Relaxed crystal structures

Ag3As2 (P4/mmm), relaxed in r2SCAN+rVV10:
{"group": "P4/mmm", "cell": {"a": 2.793, "c": 11.714}, "sites": [["Ag", "1a", 0, 0, 0], ["Ag", "2h", 0.5, 0.5, 0.1818], ["As", "2g", 0, 0, 0.3864]]}

Ag3As2 (P2/m), relaxed in r2SCAN+rVV10:
{"group": "P2/m", "cell": {"a": 4.199, "b": 3.791, "c": 95.715, "beta": 91.56}, "sites": [["As", "2m", 1.007, 0, 0.0131], ["As", "2n", 0.6182, 0.5, 0.016], ["As", "2n", 0.6317, 0.5, 0.0422], ["As", "2m", 0.2428, 0, 0.0451], ["As", "2m", 0.2575, 0, 0.0714], ["As", "2n", 0.869, 0.5, 0.0742], ["As", "2n", 0.8848, 0.5, 0.1005], ["As", "2m", 0.4963, 0, 0.1033], ["As", "2m", 0.5112, 0, 0.1296], ["As", "2n", 1.1229, 0.5, 0.1324], ["As", "2n", 1.1451, 0.5, 0.1588], ["As", "2m", 0.7583, 0, 0.1618], ["As", "2m", 0.7723, 0, 0.1883], ["As", "2n", 0.3833, 0.5, 0.1904], ["As", "2n", 0.3547, 0.5, 0.2166], ["As", "2m", 0.972, 0, 0.2195], ["Ag", "2m", 0.0984, 0, 0.2461], ["Ag", "2n", 0.5997, 0.5, 0.2446], ["Ag", "2m", 0.6086, 0, 0.2671], ["Ag", "2n", 0.1114, 0.5, 0.2676], ["Ag", "2m", 0.123, 0, 0.2896], ["Ag", "2n", 0.6246, 0.5, 0.2896], ["Ag", "2m", 0.6368, 0, 0.3117], ["Ag", "2n", 0.1377, 0.5, 0.3118], ["Ag", "2m", 0.1505, 0, 0.3339], ["Ag", "2n", 0.6509, 0.5, 0.3339], ["Ag", "2m", 0.664, 0, 0.3561], ["Ag", "2n", 0.1641, 0.5, 0.356], ["Ag", "2m", 0.1775, 0, 0.3782], ["Ag", "2n", 0.6773, 0.5, 0.3782], ["Ag", "2m", 0.6907, 0, 0.4004], ["Ag", "2n", 0.1906, 0.5, 0.4003], ["Ag", "2m", 0.204, 0, 0.4225], ["Ag", "2n", 0.7038, 0.5, 0.4225], ["Ag", "2m", 0.7172, 0, 0.4447], ["Ag", "2n", 0.217, 0.5, 0.4446], ["Ag", "2m", 0.2303, 0, 0.4668], ["Ag", "2n", 0.7302, 0.5, 0.4668], ["Ag", "2m", 0.7435, 0, 0.4889], ["Ag", "2n", 0.2434, 0.5, 0.4889]]}

Ag3As2 (R-3m), relaxed in r2SCAN+rVV10:
{"group": "R-3m", "cell": {"a": 8.139, "c": 5.868}, "sites": [["Ag", "9e", 0.5, 0, 0], ["As", "6c", 0, 0, 0.1993]]}

Ag3As2 (C2/m), relaxed in r2SCAN+rVV10:
{"group": "C2/m", "cell": {"a": 13.168, "b": 4.558, "c": 9.215, "beta": 133.67}, "sites": [["As", "4i", 0.9226, 0, 0.8187], ["As", "4i", 0.6948, 0, 0.7165], ["Ag", "4i", 0.4479, 0, 0.7157], ["Ag", "4i", 0.1841, 0, 0.8821], ["Ag", "4i", 0.1196, 0, 0.5198]]}

Ag3As2 (P-3m1), relaxed in r2SCAN+rVV10:
{"group": "P-3m1", "cell": {"a": 4.439, "c": 5.75}, "sites": [["Ag", "1a", 0, 0, 0], ["Ag", "2d", "1/3", "2/3", 0.6641], ["As", "2d", "1/3", "2/3", 0.2103]]}

Ag3As2 (P3), relaxed in r2SCAN+rVV10:
{"group": "P3", "cell": {"a": 7.554, "c": 31.057}, "sites": [["Ag", "3d", 0.4231, 0.1426, 0.0012], ["Ag", "3d", 0.5738, 0.8575, 0], ["Ag", "1b", "1/3", "2/3", 0.0761], ["Ag", "3d", 0.7648, 0.8132, 0.0749], ["Ag", "3d", 0.9063, 0.5223, 0.0757], ["Ag", "1c", "2/3", "1/3", 0.1521], ["Ag", "3d", 0.0954, 0.4757, 0.1521], ["Ag", "3d", 0.2389, 0.1905, 0.1515], ["Ag", "1a", 0, 0, 0.2277], ["Ag", "3d", 0.4284, 0.1428, 0.2285], ["Ag", "3d", 0.5718, 0.8577, 0.2284], ["Ag", "1b", "1/3", "2/3", 0.3045], ["Ag", "3d", 0.7625, 0.8102, 0.3047], ["Ag", "3d", 0.9049, 0.5239, 0.3051], ["Ag", "1c", "2/3", "1/3", 0.3813], ["Ag", "3d", 0.0969, 0.4759, 0.3808], ["Ag", "3d", 0.2388, 0.1899, 0.3814], ["Ag", "1a", 0, 0, 0.4569], ["Ag", "3d", 0.43, 0.1404, 0.4573], ["Ag", "3d", 0.5726, 0.8585, 0.4572], ["As", "1a", 0, 0, 0.5408], ["As", "3d", 0.5021, -0.001, 0.538], ["As", "1b", "1/3", "2/3", 0.5801], ["As", "3d", 0.8316, 0.665, 0.5806], ["As", "1c", "2/3", "1/3", 0.6527], ["As", "3d", 0.1676, 0.3329, 0.652], ["As", "1a", 0, 0, 0.6934], ["As", "3d", 0.4994, -0.0002, 0.6934], ["As", "1b", "1/3", "2/3", 0.7664], ["As", "3d", 0.8337, 0.6664, 0.7662], ["As", "1c", "2/3", "1/3", 0.8077], ["As", "3d", 0.1663, 0.3331, 0.8072], ["As", "1a", 0, 0, 0.8803], ["As", "3d", 0.4996, 0.0004, 0.8786], ["As", "1b", "1/3", "2/3", 0.9213], ["As", "3d", 0.8331, 0.6646, 0.9204]]}

Ag3As2 (P2/m), no spin, relaxed in r2SCAN+rVV10:
{"group": "P2/m", "cell": {"a": 4.228, "b": 3.751, "c": 24.113, "beta": 94.95}, "sites": [["As", "2m", 0.976, 0, 0.0591], ["As", "2n", 0.5856, 0.5, 0.0593], ["As", "2n", 0.5272, 0.5, 0.1678], ["As", "2m", 0.1438, 0, 0.1679], ["Ag", "2m", 0.1431, 0, 0.2792], ["Ag", "2n", 0.6418, 0.5, 0.2791], ["Ag", "2m", 0.6862, 0, 0.367], ["Ag", "2n", 0.1845, 0.5, 0.367], ["Ag", "2m", 0.2287, 0, 0.4558], ["Ag", "2n", 0.7283, 0.5, 0.4557]]}

Ag3As2 (P-1), relaxed in r2SCAN+rVV10:
{"group": "P-1", "cell": {"a": 4.121, "b": 6.445, "c": 59.752, "alpha": 92.67, "beta": 91.5, "gamma": 106.99}, "sites": [["As", "2i", 0.5418, 0.0999, 0.019], ["As", "2i", 0.3339, 0.574, 0.0472], ["As", "2i", 0.1258, 0.0481, 0.0754], ["As", "2i", 0.9186, 0.5227, 0.1035], ["As", "2i", 0.7106, 0.9971, 0.1317], ["As", "2i", 0.5063, 0.4717, 0.1602], ["As", "2i", 0.2874, 0.9391, 0.1881], ["As", "2i", 1.0139, 0.4023, 0.2137], ["As", "2i", 0.2501, 0.3745, 0.0091], ["As", "2i", 0.0422, 0.8485, 0.0373], ["As", "2i", 0.834, 0.3222, 0.0654], ["As", "2i", 0.6259, 0.7963, 0.0936], ["As", "2i", 0.4217, 0.2728, 0.122], ["As", "2i", 0.2106, 0.7439, 0.1501], ["As", "2i", 1.0002, 0.2116, 0.1768], ["As", "2i", 0.7828, 0.7015, 0.2069], ["Ag", "2i", 0.0878, -0.1364, 0.2466], ["Ag", "2i", 0.7338, 0.1791, 0.2464], ["Ag", "2i", 0.4424, 0.533, 0.2479], ["Ag", "2i", 0.6072, -0.1195, 0.2808], ["Ag", "2i", 0.2767, 0.2112, 0.2806], ["Ag", "2i", -0.0527, 0.5447, 0.281], ["Ag", "2i", 0.1302, -0.1018, 0.3147], ["Ag", "2i", 0.8001, 0.2302, 0.3147], ["Ag", "2i", 0.4666, 0.5642, 0.3145], ["Ag", "2i", 0.6517, -0.0845, 0.3483], ["Ag", "2i", 0.3219, 0.25, 0.3483], ["Ag", "2i", -0.0125, 0.5828, 0.3482], ["Ag", "2i", 0.1742, -0.0654, 0.382], ["Ag", "2i", 0.8424, 0.2682, 0.382], ["Ag", "2i", 0.5088, 0.6014, 0.382], ["Ag", "2i", 0.6959, -0.0466, 0.4157], ["Ag", "2i", 0.3634, 0.2865, 0.4157], ["Ag", "2i", 0.0303, 0.6201, 0.4157], ["Ag", "2i", 0.2176, -0.028, 0.4494], ["Ag", "2i", 0.8847, 0.3054, 0.4494], ["Ag", "2i", 0.5515, 0.6387, 0.4494], ["Ag", "2i", 0.739, -0.0094, 0.4832], ["Ag", "2i", 0.4061, 0.3241, 0.4831], ["Ag", "2i", 0.0729, 0.6574, 0.4832]]}
